Relaxed structures: Pnma Ru2Si(001) on P21/c Ca3WO6(001)

3 cells of Ru2Si(001) on 2 of Ca3WO6(001), with [100] along [100]; the film is strained by +4.9% and −3.2% in the plane and −0.3% along its normal. The learned potential PET-MAD placed the film on the substrate, for up to three pairs of terminations. DFT then relaxed up to 6 Å on each side of the interface, with the rest of the substrate held and the rest of the film rigid, and the same atoms of each slab alone.

The interface (30 Ca, 60 O, 48 Ru, 24 Si and 10 W atoms), relaxed in r2SCAN+rVV10:
172
Lattice="5.5181 0 0 0 11.6228 0 0 0 48" pbc="T T F"
O 0.948 4.418 6.978
O 0.948 10.23 6.978
O 1.636 1.131 7.508
Ca 2.792 3.073 7.547
O 1.636 6.942 7.508
Ca 2.792 8.884 7.547
W 0.288 5.799 7.946
W 0.288 11.61 7.946
O 4.601 1.487 8.141
O 4.601 7.299 8.141
O 4.194 4.713 8.253
O 4.194 10.525 8.253
Ca 3.065 0.414 9.608
O 0.895 5.412 9.617
Ca 3.065 6.225 9.608
O 0.895 11.223 9.617
Ca 5.452 3.156 9.667
Ca 5.452 8.967 9.667
O 2.243 2.666 9.852
O 2.243 8.477 9.852
O 3.798 4.499 11.147
O 3.798 10.31 11.147
O 4.402 1.844 11.228
O 4.402 7.655 11.228
W 2.839 2.919 11.662
Ca 0.091 5.791 11.736
W 2.839 8.73 11.662
Ca 0.091 11.603 11.736
O 1.284 3.922 12.084
O 1.284 9.733 12.084
O 1.936 1.302 12.246
O 1.936 7.113 12.246
O 3.485 3.217 13.474
O 3.485 9.028 13.474
Ca 0.178 2.558 13.623
Ca 0.178 8.369 13.623
Ca 2.752 5.464 13.719
Ca 2.752 11.275 13.719
O 4.964 0.311 13.868
O 4.964 6.122 13.868
O 0.994 4.208 15.096
O 0.994 10.019 15.096
O 1.647 1.016 15.258
O 1.647 6.827 15.258
W 0.073 0 15.663
Ca 2.833 2.906 15.663
W 0.073 5.811 15.663
Ca 2.833 8.717 15.663
O 4.019 4.796 16.067
O 4.019 10.607 16.067
O 4.671 1.604 16.229
O 4.671 7.415 16.229
O 0.702 5.5 17.458
O 0.702 11.312 17.458
Ca 2.913 0.348 17.606
Ca 2.913 6.159 17.606
Ca 5.487 3.253 17.703
Ca 5.487 9.065 17.703
O 2.18 2.595 17.851
O 2.18 8.406 17.851
O 3.729 4.51 19.08
O 3.729 10.321 19.08
O 4.381 1.89 19.242
O 4.381 7.701 19.242
Ca 0.049 0 19.646
W 2.808 2.906 19.646
Ca 0.049 5.811 19.646
W 2.808 8.717 19.646
O 1.235 3.922 20.051
O 1.235 9.733 20.051
O 1.887 1.302 20.213
O 1.887 7.113 20.213
O 3.451 9.026 21.426
O 3.427 3.221 21.455
Ca 0.135 2.543 21.588
Ca 0.13 8.377 21.565
Ca 2.697 5.452 21.684
Ca 2.722 11.292 21.683
O 4.922 0.327 21.794
O 4.928 6.079 21.839
O 0.93 9.985 23.03
O 0.967 4.182 23.13
O 1.604 1.019 23.213
O 1.609 6.841 23.283
W 0.018 0.017 23.626
W 0.021 5.782 23.624
Ca 2.804 8.767 23.569
Ca 2.822 2.864 23.69
O 3.925 10.641 23.933
O 3.974 4.783 24.107
O 4.658 1.626 24.192
O 4.579 7.397 24.153
O 0.598 11.23 25.333
Ca 2.841 6.324 25.419
Ca 0.071 8.996 25.438
Ca 2.771 0.168 25.536
O 0.62 5.57 25.456
Ca 0.048 3.24 25.617
O 2.203 2.43 25.934
O 2.325 8.744 25.863
Ru 0.125 5.779 27.444
Si 2.622 9.038 27.51
Si 2.572 2.388 27.579
Ru 4.933 1.731 28.065
Ru 4.951 9.76 28.073
Si 2.368 5.709 28.164
Ru 4.139 4.082 28.544
Ru 4.127 7.392 28.547
Ru 3.407 11.539 28.487
Ru 1.082 11.556 28.903
Ru 1.393 7.757 29.148
Ru 1.388 3.722 29.155
Si 0.182 5.745 30.003
Si 0.204 1.837 30.228
Ru 3.095 1.857 30.232
Si 0.245 9.627 30.231
Ru 3.097 9.613 30.234
Ru 3.064 5.738 30.408
Ru 4.869 3.821 31.169
Ru 4.867 7.66 31.175
Ru 4.927 11.538 31.265
Si 2.437 3.758 31.559
Si 2.429 7.716 31.555
Si 2.545 11.55 31.557
Ru 1.138 5.737 32.31
Ru 1.202 1.851 32.355
Ru 1.209 9.625 32.363
Ru 3.9 1.859 32.917
Ru 3.9 5.733 32.917
Ru 3.9 9.608 32.917
Si 5.188 3.813 33.681
Si 5.188 7.688 33.681
Si 5.188 11.562 33.681
Ru 2.145 3.798 33.993
Ru 2.145 7.673 33.993
Ru 2.145 11.547 33.993
Ru 0.359 1.882 34.916
Ru 0.359 5.756 34.916
Ru 0.359 9.63 34.916
Si 2.835 1.865 35.226
Si 2.835 5.74 35.226
Si 2.835 9.614 35.226
Ru 4.121 3.821 35.992
Ru 4.121 7.695 35.992
Ru 4.121 11.569 35.992
Ru 1.353 3.818 36.577
Ru 1.353 7.692 36.577
Ru 1.353 11.566 36.577
Si 0.073 1.88 37.358
Si 0.073 5.754 37.358
Si 0.073 9.629 37.358
Ru 3.122 1.882 37.694
Ru 3.122 5.756 37.694
Ru 3.122 9.63 37.694
Ru 4.907 3.819 38.577
Ru 4.907 7.693 38.577
Ru 4.907 11.567 38.577
Si 2.377 3.818 38.793
Si 2.377 7.692 38.793
Si 2.377 11.567 38.793
Ru 1.098 1.88 39.697
Ru 1.098 5.754 39.697
Ru 1.098 9.628 39.697
Ru 3.925 1.882 40.269
Ru 3.925 5.756 40.269
Ru 3.925 9.631 40.269
Si 0.129 3.817 40.889
Si 0.129 7.692 40.889
Si 0.129 11.566 40.889
Ru 2.612 3.822 41.076
Ru 2.612 7.696 41.076
Ru 2.612 11.57 41.076

The strained slab of Pnma Ru2Si(001) alone (48 Ru and 24 Si atoms), relaxed in r2SCAN+rVV10:
72
Lattice="5.5181 0 0 0 11.6228 0 0 0 26.88" pbc="T T F"
Ru 5.498 1.845 6.785
Ru 5.498 5.719 6.785
Ru 5.498 9.593 6.785
Si 2.494 1.845 7.008
Si 2.494 5.719 7.008
Si 2.494 9.593 7.008
Ru 4.125 3.782 7.633
Ru 4.125 7.656 7.633
Ru 4.125 11.53 7.633
Ru 1.482 3.781 8.168
Ru 1.482 7.656 8.168
Ru 1.482 11.53 8.168
Si 0.227 1.844 9.081
Si 0.227 5.718 9.081
Si 0.227 9.592 9.081
Ru 3.211 1.845 9.31
Ru 3.211 5.72 9.31
Ru 3.211 9.594 9.31
Ru 4.977 3.781 10.16
Ru 4.977 7.655 10.16
Ru 4.977 11.529 10.16
Si 2.511 3.783 10.528
Si 2.511 7.657 10.528
Si 2.511 11.532 10.528
Ru 1.247 1.845 11.31
Ru 1.247 5.72 11.31
Ru 1.247 9.594 11.31
Ru 3.991 1.841 11.903
Ru 3.991 5.716 11.903
Ru 3.991 9.59 11.903
Si 5.279 3.796 12.667
Si 5.279 7.67 12.667
Si 5.279 11.544 12.667
Ru 2.236 3.78 12.979
Ru 2.236 7.655 12.979
Ru 2.236 11.529 12.979
Ru 0.45 1.864 13.902
Ru 0.45 5.738 13.902
Ru 0.45 9.613 13.902
Si 2.926 1.848 14.212
Si 2.926 5.722 14.212
Si 2.926 9.596 14.212
Ru 4.212 3.803 14.977
Ru 4.212 7.677 14.977
Ru 4.212 11.551 14.977
Ru 1.444 3.8 15.562
Ru 1.444 7.674 15.562
Ru 1.444 11.548 15.562
Si 0.164 1.862 16.344
Si 0.164 5.737 16.344
Si 0.164 9.611 16.344
Ru 3.213 1.864 16.68
Ru 3.213 5.738 16.68
Ru 3.213 9.613 16.68
Ru 4.998 3.801 17.563
Ru 4.998 7.675 17.563
Ru 4.998 11.549 17.563
Si 2.468 3.8 17.779
Si 2.468 7.675 17.779
Si 2.468 11.549 17.779
Ru 1.189 1.862 18.683
Ru 1.189 5.736 18.683
Ru 1.189 9.61 18.683
Ru 4.016 1.865 19.254
Ru 4.016 5.739 19.254
Ru 4.016 9.613 19.254
Si 0.22 3.8 19.875
Si 0.22 7.674 19.875
Si 0.22 11.548 19.875
Ru 2.703 3.804 20.061
Ru 2.703 7.678 20.061
Ru 2.703 11.552 20.061

The interface (30 Ca, 60 O, 48 Ru, 24 Si and 10 W atoms), relaxed in r2SCAN+rVV10:
172
Lattice="5.5181 0 0 0 11.6228 0 0 0 48" pbc="T T F"
O 0.672 5.48 7.133
O 0.672 11.291 7.133
Ca 2.68 0.311 7.473
O 2.389 2.595 7.455
Ca 0.253 3.37 7.498
Ca 2.68 6.123 7.473
O 2.389 8.407 7.455
Ca 0.253 9.181 7.498
O 3.769 4.553 8.749
O 3.769 10.365 8.749
O 4.558 1.985 8.932
O 4.558 7.796 8.932
Ca 0.073 0.022 9.261
W 2.929 2.909 9.255
Ca 0.073 5.834 9.261
W 2.929 8.72 9.255
O 1.299 3.881 9.638
O 1.299 9.692 9.638
O 2.031 1.234 9.738
O 2.031 7.046 9.738
O 3.476 3.202 11.083
O 3.476 9.013 11.083
Ca 0.183 2.562 11.209
Ca 0.183 8.374 11.209
Ca 2.757 5.456 11.307
Ca 2.757 11.267 11.307
O 4.964 0.319 11.467
O 4.964 6.131 11.467
O 0.994 4.208 12.685
O 0.994 10.019 12.685
O 1.647 1.016 12.847
O 1.647 6.827 12.847
W 0.073 0 13.251
Ca 2.833 2.906 13.251
W 0.073 5.811 13.251
Ca 2.833 8.717 13.251
O 4.019 4.796 13.656
O 4.019 10.607 13.656
O 4.671 1.604 13.818
O 4.671 7.415 13.818
O 0.702 5.5 15.046
O 0.702 11.312 15.046
Ca 2.913 0.348 15.195
Ca 2.913 6.159 15.195
Ca 5.487 3.253 15.291
Ca 5.487 9.065 15.291
O 2.18 2.595 15.44
O 2.18 8.406 15.44
O 3.729 4.51 16.669
O 3.729 10.321 16.669
O 4.381 1.89 16.831
O 4.381 7.701 16.831
Ca 0.049 0 17.235
W 2.808 2.906 17.235
Ca 0.049 5.811 17.235
W 2.808 8.717 17.235
O 1.235 3.922 17.639
O 1.235 9.733 17.639
O 1.887 1.302 17.801
O 1.887 7.113 17.801
O 3.436 3.217 19.03
O 3.436 9.028 19.03
Ca 0.129 2.558 19.178
Ca 0.129 8.369 19.178
Ca 2.703 5.464 19.275
Ca 2.703 11.275 19.275
O 4.915 0.311 19.424
O 4.915 6.122 19.424
O 0.945 4.208 20.652
O 0.945 10.019 20.652
O 1.607 1.017 20.79
O 1.574 6.835 20.828
W 0.038 0.023 21.221
Ca 2.785 2.9 21.197
W 0.013 5.803 21.235
Ca 2.784 8.704 21.152
O 3.997 10.585 21.611
O 3.957 4.782 21.651
O 4.571 7.405 21.744
O 4.621 1.601 21.767
O 0.613 5.543 23.034
O 0.681 11.325 23.016
Ca 5.411 9.061 23.084
Ca 2.922 0.293 23.167
O 2.04 2.561 23.349
Ca 5.412 3.303 23.289
Ca 2.834 6.111 23.254
O 2.104 8.586 23.332
O 3.94 10.237 24.527
O 4.301 1.802 24.627
O 3.747 4.391 24.656
O 4.335 7.658 24.681
W 2.866 8.746 25.007
W 2.764 2.822 25.057
Ca 0.064 0.07 25.23
Ca 5.507 5.836 25.415
O 1.797 7.158 25.395
O 1.119 3.847 25.453
O 2.038 1.2 25.723
O 1.728 9.906 25.988
Ru 1.828 7.975 27.342
Ru 1.799 3.811 27.357
Ru 1.971 11.569 27.433
Si 4.183 3.877 27.895
Si 4.195 7.784 27.9
Si 4.265 0.034 27.969
Ru 0.153 5.847 28.433
Ru 0.282 1.996 28.476
Ru 0.224 9.713 28.561
Ru 2.925 5.81 28.971
Ru 3.005 1.977 29.066
Ru 2.987 9.711 29.146
Si 1.689 0.042 29.795
Si 1.691 7.754 29.79
Si 1.727 3.909 29.905
Ru 4.786 0.042 30.235
Ru 4.77 3.924 30.19
Ru 4.751 7.75 30.2
Ru 1.012 1.967 31.033
Ru 1.005 5.851 31.028
Ru 1 9.705 31.061
Si 4.037 1.981 31.391
Si 4.01 5.836 31.371
Si 4.051 9.713 31.411
Ru 2.757 7.782 32.149
Ru 2.755 0.027 32.154
Ru 2.773 3.906 32.166
Ru 0.009 0.027 32.767
Ru 0.009 3.901 32.767
Ru 0.009 7.776 32.767
Si 1.298 1.981 33.532
Si 1.298 5.856 33.532
Si 1.298 9.73 33.532
Ru 3.773 1.966 33.843
Ru 3.773 5.84 33.843
Ru 3.773 9.715 33.843
Ru 1.987 0.05 34.766
Ru 1.987 3.924 34.766
Ru 1.987 7.798 34.766
Si 4.462 0.033 35.076
Si 4.462 3.908 35.076
Si 4.462 7.782 35.076
Ru 0.231 1.988 35.842
Ru 0.231 5.863 35.842
Ru 0.231 9.737 35.842
Ru 2.98 1.985 36.426
Ru 2.98 5.86 36.426
Ru 2.98 9.734 36.426
Si 1.701 0.048 37.208
Si 1.701 3.922 37.208
Si 1.701 7.796 37.208
Ru 4.75 0.05 37.544
Ru 4.75 3.924 37.544
Ru 4.75 7.798 37.544
Ru 1.016 1.986 38.427
Ru 1.016 5.861 38.427
Ru 1.016 9.735 38.427
Si 4.004 1.986 38.643
Si 4.004 5.86 38.643
Si 4.004 9.735 38.643
Ru 2.726 0.047 39.547
Ru 2.726 3.922 39.547
Ru 2.726 7.796 39.547
Ru 0.034 0.05 40.119
Ru 0.034 3.924 40.119
Ru 0.034 7.799 40.119
Si 1.757 1.985 40.739
Si 1.757 5.859 40.739
Si 1.757 9.734 40.739
Ru 4.239 1.99 40.925
Ru 4.239 5.864 40.925
Ru 4.239 9.738 40.925
